Relaxed structures: Ni5SiSe2

One point defect at a time was put into a sheet of Ni5SiSe2: Se vacancy; Ni-on-Se antisite. The perfect cell has 32 atoms. Its lattice was held, and the atoms relaxed.

A sheet of Ni5SiSe2, relaxed in r2SCAN:
32
Lattice="7.1126 0 0 0 7.1126 0 0 0 19.4703" pbc="T T F"
Se 0 0 6.577
Se 3.556 0 6.577
Se 0 3.556 6.577
Se 3.556 3.556 6.577
Ni 1.778 0 8.074
Ni 5.334 0 8.074
Ni 0 1.778 8.074
Ni 3.556 1.778 8.074
Ni 1.778 3.556 8.074
Ni 5.334 3.556 8.074
Ni 0 5.334 8.074
Ni 3.556 5.334 8.074
Ni 0 0 9.735
Ni 3.556 0 9.735
Si 1.778 1.778 9.735
Si 5.334 1.778 9.735
Ni 0 3.556 9.735
Ni 3.556 3.556 9.735
Si 1.778 5.334 9.735
Si 5.334 5.334 9.735
Ni 1.778 0 11.396
Ni 5.334 0 11.396
Ni 0 1.778 11.396
Ni 3.556 1.778 11.396
Ni 1.778 3.556 11.396
Ni 5.334 3.556 11.396
Ni 0 5.334 11.396
Ni 3.556 5.334 11.396
Se 0 0 12.893
Se 3.556 0 12.893
Se 0 3.556 12.893
Se 3.556 3.556 12.893

A sheet of Ni5SiSe2, relaxed in PBEsol:
32
Lattice="7.0678 0 0 0 7.0678 0 0 0 19.4703" pbc="T T F"
Se 0 0 6.567
Se 3.534 0 6.567
Se 0 3.534 6.567
Se 3.534 3.534 6.567
Ni 1.767 0 8.061
Ni 5.301 0 8.061
Ni 0 1.767 8.061
Ni 3.534 1.767 8.061
Ni 1.767 3.534 8.061
Ni 5.301 3.534 8.061
Ni 0 5.301 8.061
Ni 3.534 5.301 8.061
Ni 0 0 9.735
Ni 3.534 0 9.735
Si 1.767 1.767 9.735
Si 5.301 1.767 9.735
Ni 0 3.534 9.735
Ni 3.534 3.534 9.735
Si 1.767 5.301 9.735
Si 5.301 5.301 9.735
Ni 1.767 0 11.409
Ni 5.301 0 11.409
Ni 0 1.767 11.409
Ni 3.534 1.767 11.409
Ni 1.767 3.534 11.409
Ni 5.301 3.534 11.409
Ni 0 5.301 11.409
Ni 3.534 5.301 11.409
Se 0 0 12.903
Se 3.534 0 12.903
Se 0 3.534 12.903
Se 3.534 3.534 12.903

A sheet of Ni5SiSe2, relaxed in r2SCAN+rVV10:
32
Lattice="7.0732 0 0 0 7.0732 0 0 0 19.4703" pbc="T T F"
Se 0 0 6.566
Se 3.537 0 6.566
Se 0 3.537 6.566
Se 3.537 3.537 6.566
Ni 1.768 0 8.07
Ni 5.305 0 8.07
Ni 0 1.768 8.07
Ni 3.537 1.768 8.07
Ni 1.768 3.537 8.07
Ni 5.305 3.537 8.07
Ni 0 5.305 8.07
Ni 3.537 5.305 8.07
Ni 0 0 9.735
Ni 3.537 0 9.735
Si 1.768 1.768 9.735
Si 5.305 1.768 9.735
Ni 0 3.537 9.735
Ni 3.537 3.537 9.735
Si 1.768 5.305 9.735
Si 5.305 5.305 9.735
Ni 1.768 0 11.401
Ni 5.305 0 11.401
Ni 0 1.768 11.401
Ni 3.537 1.768 11.401
Ni 1.768 3.537 11.401
Ni 5.305 3.537 11.401
Ni 0 5.305 11.401
Ni 3.537 5.305 11.401
Se 0 0 12.905
Se 3.537 0 12.905
Se 0 3.537 12.905
Se 3.537 3.537 12.905

A neutral Se vacancy in a sheet of Ni5SiSe2, 32-atom cell, relaxed in r2SCAN:
31
Lattice="7.1126 0 0 0 7.1126 0 0 0 19.4703" pbc="T T F"
Se 0 0 6.571
Se 3.556 0 6.577
Se 0 3.556 6.577
Se 3.556 3.556 6.601
Ni 1.775 0 8.061
Ni 5.338 0 8.061
Ni 0 1.775 8.061
Ni 3.556 1.774 8.083
Ni 1.774 3.556 8.083
Ni 5.338 3.556 8.083
Ni 0 5.338 8.061
Ni 3.556 5.338 8.083
Ni 0 0 9.747
Ni 3.556 0 9.723
Ni 0 3.556 9.723
Ni 3.556 3.556 9.722
Si 1.758 1.758 9.759
Si 5.355 1.758 9.759
Si 1.758 5.355 9.759
Si 5.355 5.355 9.759
Ni 1.753 0 11.377
Ni 5.36 0 11.377
Ni 0 1.753 11.377
Ni 3.556 1.786 11.393
Ni 1.786 3.556 11.393
Ni 5.327 3.556 11.393
Ni 3.556 5.327 11.393
Ni 0 5.36 11.377
Se 3.556 0 12.86
Se 0 3.556 12.86
Se 3.556 3.556 12.897

A neutral Se vacancy in a sheet of Ni5SiSe2, 32-atom cell, relaxed in PBEsol:
31
Lattice="7.0678 0 0 0 7.0678 0 0 0 19.4703" pbc="T T F"
Se 0 0 6.559
Se 3.534 0 6.564
Se 0 3.534 6.564
Se 3.534 3.534 6.589
Ni 1.764 0 8.049
Ni 5.304 0 8.049
Ni 0 1.764 8.049
Ni 0 5.304 8.049
Ni 3.534 1.762 8.066
Ni 1.762 3.534 8.066
Ni 5.306 3.534 8.066
Ni 3.534 5.306 8.066
Ni 0 0 9.746
Ni 3.534 0 9.723
Ni 0 3.534 9.723
Ni 3.534 3.534 9.72
Si 1.75 1.75 9.76
Si 5.318 1.75 9.76
Si 1.75 5.318 9.76
Si 5.318 5.318 9.76
Ni 1.741 0 11.391
Ni 5.327 0 11.391
Ni 0 1.741 11.391
Ni 3.534 1.776 11.411
Ni 1.776 3.534 11.411
Ni 5.292 3.534 11.411
Ni 0 5.327 11.391
Ni 3.534 5.292 11.411
Se 3.534 0 12.868
Se 0 3.534 12.868
Se 3.534 3.534 12.915

A neutral Se vacancy in a sheet of Ni5SiSe2, 32-atom cell, relaxed in r2SCAN+rVV10:
31
Lattice="7.0732 0 0 0 7.0732 0 0 0 19.4703" pbc="T T F"
Se 0 0 6.557
Se 3.537 0 6.564
Se 0 3.537 6.564
Se 3.537 3.537 6.588
Ni 1.765 0 8.056
Ni 5.308 0 8.056
Ni 0 1.765 8.056
Ni 3.537 1.764 8.076
Ni 1.764 3.537 8.076
Ni 5.309 3.537 8.076
Ni 0 5.308 8.056
Ni 3.537 5.309 8.076
Ni 0 0 9.745
Ni 3.537 0 9.722
Ni 0 3.537 9.722
Ni 3.537 3.537 9.721
Si 1.75 1.75 9.76
Si 5.323 1.75 9.76
Si 1.75 5.323 9.76
Si 5.323 5.323 9.76
Ni 1.741 0 11.384
Ni 5.332 0 11.384
Ni 0 1.741 11.384
Ni 3.537 1.776 11.401
Ni 1.776 3.537 11.401
Ni 5.297 3.537 11.401
Ni 0 5.332 11.384
Ni 3.537 5.297 11.401
Se 3.537 0 12.873
Se 0 3.537 12.873
Se 3.537 3.537 12.914

A neutral Ni-on-Se antisite in a sheet of Ni5SiSe2, 32-atom cell, spin-polarized, relaxed in r2SCAN:
32
Lattice="7.1126 0 0 0 7.1126 0 0 0 19.4703" pbc="T T F"
Se 0 0 6.572
Se 3.556 0 6.575
Se 0 3.556 6.575
Se 3.556 3.556 6.583
Ni 1.775 0 8.066
Ni 5.338 0 8.066
Ni 0 1.775 8.066
Ni 3.556 1.778 8.075
Ni 1.778 3.556 8.075
Ni 5.335 3.556 8.075
Ni 0 5.338 8.066
Ni 3.556 5.335 8.075
Ni 0 0 9.748
Ni 3.556 0 9.726
Si 1.774 1.774 9.742
Si 5.339 1.774 9.742
Ni 0 3.556 9.726
Ni 3.556 3.556 9.735
Si 1.774 5.339 9.742
Si 5.339 5.339 9.742
Ni 1.774 0 11.387
Ni 5.338 0 11.387
Ni 0 1.774 11.387
Ni 3.556 1.778 11.4
Ni 1.778 3.556 11.4
Ni 5.335 3.556 11.4
Ni 0 5.338 11.387
Ni 3.556 5.335 11.4
Ni 0 0 12.902
Se 3.556 0 12.904
Se 0 3.556 12.904
Se 3.556 3.556 12.892

A neutral Ni-on-Se antisite in a sheet of Ni5SiSe2, 32-atom cell, spin-polarized, relaxed in PBEsol:
32
Lattice="7.0678 0 0 0 7.0678 0 0 0 19.4703" pbc="T T F"
Se 0 0 6.56
Se 3.534 0 6.569
Se 0 3.534 6.569
Se 3.534 3.534 6.577
Ni 1.763 0 8.057
Ni 5.305 0 8.057
Ni 0 1.763 8.057
Ni 3.534 1.765 8.062
Ni 1.765 3.534 8.062
Ni 5.302 3.534 8.062
Ni 0 5.305 8.057
Ni 3.534 5.302 8.062
Ni 0 0 9.749
Ni 3.534 0 9.725
Si 1.759 1.759 9.749
Si 5.309 1.759 9.749
Ni 0 3.534 9.725
Ni 3.534 3.534 9.731
Si 1.759 5.309 9.749
Si 5.309 5.309 9.749
Ni 1.767 0 11.393
Ni 5.301 0 11.393
Ni 0 1.767 11.393
Ni 3.534 1.77 11.414
Ni 1.77 3.534 11.414
Ni 5.298 3.534 11.414
Ni 0 5.301 11.393
Ni 3.534 5.298 11.414
Ni 0 0 12.904
Se 3.534 0 12.906
Se 0 3.534 12.906
Se 3.534 3.534 12.903

A neutral Ni-on-Se antisite in a sheet of Ni5SiSe2, 32-atom cell, spin-polarized, relaxed in r2SCAN+rVV10:
32
Lattice="7.0732 0 0 0 7.0732 0 0 0 19.4703" pbc="T T F"
Se 0 0 6.561
Se 3.537 0 6.565
Se 0 3.537 6.565
Se 3.537 3.537 6.572
Ni 1.765 0 8.062
Ni 5.308 0 8.062
Ni 0 1.765 8.062
Ni 3.537 1.768 8.071
Ni 1.768 3.537 8.071
Ni 5.305 3.537 8.071
Ni 0 5.308 8.062
Ni 3.537 5.305 8.071
Ni 0 0 9.747
Ni 3.537 0 9.726
Si 1.764 1.764 9.744
Si 5.31 1.764 9.744
Ni 0 3.537 9.726
Ni 3.537 3.537 9.735
Si 1.764 5.31 9.744
Si 5.31 5.31 9.744
Ni 1.765 0 11.391
Ni 5.308 0 11.391
Ni 0 1.765 11.391
Ni 3.537 1.768 11.404
Ni 1.768 3.537 11.404
Ni 5.305 3.537 11.404
Ni 0 5.308 11.391
Ni 3.537 5.305 11.404
Ni 0 0 12.911
Se 3.537 0 12.915
Se 0 3.537 12.915
Se 3.537 3.537 12.901
